Relaxed surfaces of InSnS3 (R-3)

Miller indices refer to the conventional cell with roughly a = 6.5 Å, c = 19.4 Å. A slab's termination, or an adsorbate's site, needn't be the most stable one. Unless it was free, the lattice is the bulk crystal's, which may come from another functional.

A (0001) slab (4 In, 12 S and 4 Sn atoms), relaxed in r2SCAN+rVV10:
20
Lattice="6.5188 0 0 -3.2594 5.6454 0 0 0 24.1482" pbc="T T F"
S 4.132 0.011 7.155
S 1.203 2.062 7.155
S 4.443 3.572 7.155
Sn 0 0 7.611
In 3.259 1.882 8.848
In 0 3.764 8.81
Sn 0 0 10.288
S -1.19 2.104 10.55
S 2.033 3.563 10.55
S -0.842 5.624 10.55
S 4.486 0.201 13.598
S 1.19 1.66 13.598
S 4.102 3.785 13.598
Sn 0 3.764 13.861
In 0 0 15.338
In 3.259 1.882 15.3
Sn 0 3.764 16.537
S 2.075 0.191 16.993
S 5.315 1.702 16.993
S 2.387 3.752 16.993

A (11-20) slab (8 In, 24 S and 8 Sn atoms), relaxed in r2SCAN+rVV10 with the first 16 atoms held:
40
Lattice="7.4437 0 0 1.735 9.7413 0 0 0 26.5752" pbc="T T F"
S 2.313 5.753 10.804
Sn 4.88 0.679 11.658
In 1.851 3.266 11.658
In 7.328 6.475 11.658
Sn 4.299 9.063 11.658
S 6.866 3.989 12.512
S 1.2 0.954 12.835
S 5.042 7.101 12.886
S 3.389 3.917 13.741
S 8.726 7.511 13.689
S 5.167 0.882 14.063
In 2.738 1.605 14.917
Sn 7.153 4.192 14.917
Sn 2.026 5.549 14.917
In 6.44 8.136 14.917
S 4.011 8.859 15.772
S 4.606 0.277 7.003
S 3.489 3.988 7.14
S 7.945 6.369 7.115
Sn 6.084 4.214 7.855
In 3.145 1.581 8.455
In 6.445 8.107 8.53
Sn 1.873 5.031 8.553
S 0.914 2.797 9.258
S 3.901 8.976 9.291
S 5.688 5.944 9.682
S 4.358 2.689 10.441
S 8.024 8.81 10.494
S 7.675 2.182 16.135
S 5.744 5.802 16.081
S 8.08 8.668 16.893
S 3.676 2.073 17.318
S 2.423 5.636 17.285
In 7.323 6.505 18.045
Sn 4.451 9.581 18.022
In 1.444 3.289 18.12
Sn 5.949 0.656 18.72
S 1.101 0.882 19.435
S 5.823 8.243 19.46
S 7.427 4.594 19.572

A (2-1-16) slab (10 In, 30 S and 10 Sn atoms), relaxed in r2SCAN+rVV10 with the first 22 atoms held:
50
Lattice="9.8946 0 0 -4.2947 10.4421 0 0 0 27.6263" pbc="T T F"
In 9.14 1.724 11.499
In 7.66 5.185 11.552
S 0.156 6.369 11.745
S 1.774 2.531 11.781
S -0.97 9.807 12.008
Sn 5.381 8.317 12.482
Sn 1.524 4.696 12.857
S 7.875 3.207 13.331
S 9.426 0.041 13.557
S 6.75 6.644 13.594
In 2.06 0.847 13.84
In -0.755 7.829 13.787
S 4.45 2.032 14.032
S 1.774 8.635 14.069
S 3.325 5.469 14.295
Sn -0.219 3.98 14.77
Sn 5.819 0.358 15.144
S -2.019 9.311 15.619
S -0.469 6.145 15.845
S 1.15 2.306 15.881
In 3.54 3.491 16.074
In 2.06 6.952 16.127
S 5.755 4.925 7.076
S 3.566 8.067 7.564
S 6.277 1.183 7.989
Sn 6.775 3.458 8.601
In 5.023 6.569 8.832
In 3.457 9.73 9.288
S 0.249 0.398 9.406
S -2.392 7.05 9.415
S -0.994 3.696 9.716
Sn 4.776 1.453 10.276
S 5.439 4.094 10.623
Sn -2.814 9.105 10.573
S 3.707 7.404 11.013
S 6.859 0.441 11.35
S 4.341 8.235 16.277
S 7.493 1.272 16.614
S 5.761 4.582 17.003
Sn -0.175 10.013 17.053
Sn 6.424 7.223 17.35
S 2.299 4.979 17.91
S 3.698 1.626 18.212
S 1.056 8.278 18.22
In 3.449 9.388 18.338
In 6.176 2.106 18.794
Sn 4.425 5.218 19.025
S 4.923 7.493 19.637
S 7.634 0.609 20.063
S 5.445 3.75 20.55

A (11-26) slab (10 In, 30 S and 10 Sn atoms), relaxed in r2SCAN+rVV10:
50
Lattice="9.8946 0 0 -4.2947 10.4421 0 0 0 25.4025" pbc="T T F"
Sn 5.067 2.636 6.356
S 6.931 4.152 7.537
S 2.511 7.326 7.598
S 3.446 3.881 7.844
S 5.61 0.529 7.905
S 6.016 7.957 7.999
In 4.905 5.858 8.343
S 9.184 1.117 8.59
In 3.999 9.21 8.585
Sn 7.108 2.194 8.941
Sn 1.241 6.625 9.528
S 2.526 0.967 9.788
S -0.607 8.122 10.028
S 0.846 4.275 10.08
In 3.352 3.362 10.41
In 0.583 10.394 10.493
S 4.697 5.616 10.947
S 5.814 2.37 10.965
S 3.189 9.523 11.001
Sn 2.914 7.174 11.564
Sn 1.106 0.487 11.708
S -1.813 5.369 11.989
S -0.707 2.004 12.293
S -3.454 8.591 12.313
In 0.54 4.293 12.734
In -0.919 7.759 12.668
S 3.075 3.462 13.089
S 0.328 10.049 13.11
S 1.434 6.684 13.413
Sn 2.809 1.124 13.695
Sn 6.602 4.879 13.838
S 6.327 2.529 14.401
S 3.702 9.683 14.437
S 4.818 6.437 14.455
In 8.933 1.659 14.909
In 6.164 8.691 14.992
S -1.225 7.778 15.323
S 0.228 3.93 15.374
S 1.39 0.643 15.615
Sn -1.62 5.428 15.874
Sn 2.408 9.859 16.462
S 4.627 0.494 16.813
In 5.517 2.842 16.818
In 4.611 6.194 17.06
S 3.5 4.095 17.403
S 8.2 1.081 17.497
S 6.069 8.171 17.559
S 7.005 4.727 17.804
S 2.585 7.9 17.866
Sn 4.449 9.417 19.046

A (11-23) slab (8 In, 24 S and 8 Sn atoms), relaxed in r2SCAN+rVV10:
40
Lattice="7.4437 0 0 2.8544 10.9241 0 0 0 24.2746" pbc="T T F"
Sn 8.384 9.397 6.636
S 4.104 2.786 7.17
S 5.008 6.519 7.283
S 6.04 10.039 7.458
S 8.182 3.716 7.715
In 2.259 1.476 8.041
In 3.196 4.916 7.977
S 2.837 10.785 8.023
S 9.194 7.42 8.131
Sn 4.148 8.544 8.239
Sn 7.291 3.949 9.952
S 3.516 5.125 10.539
S 2.39 1.071 10.571
S 4.116 8.652 10.675
S 7.943 9.583 10.654
In 9.322 7.304 10.793
In 10.234 10.905 10.756
S 5.888 2.156 10.852
S 6.944 6.191 10.863
Sn 2.059 3.357 11.363
Sn 7.12 9.805 12.912
S 0.436 0.082 13.423
S 2.235 6.971 13.412
In 6.388 2.257 13.519
In 7.3 5.858 13.481
S 1.235 3.578 13.621
S 5.063 4.51 13.599
S 3.934 1.166 13.704
S 5.662 8.037 13.736
Sn 9.331 9.213 14.323
Sn 5.031 4.618 16.036
S 7.428 5.741 16.143
In 4.065 0.761 16.233
S 6.342 2.377 16.251
In 5.983 8.245 16.297
S 8.44 9.446 16.56
S 3.139 3.122 16.816
S 4.171 6.643 16.991
S 5.075 10.375 17.105
Sn 8.238 3.765 17.639
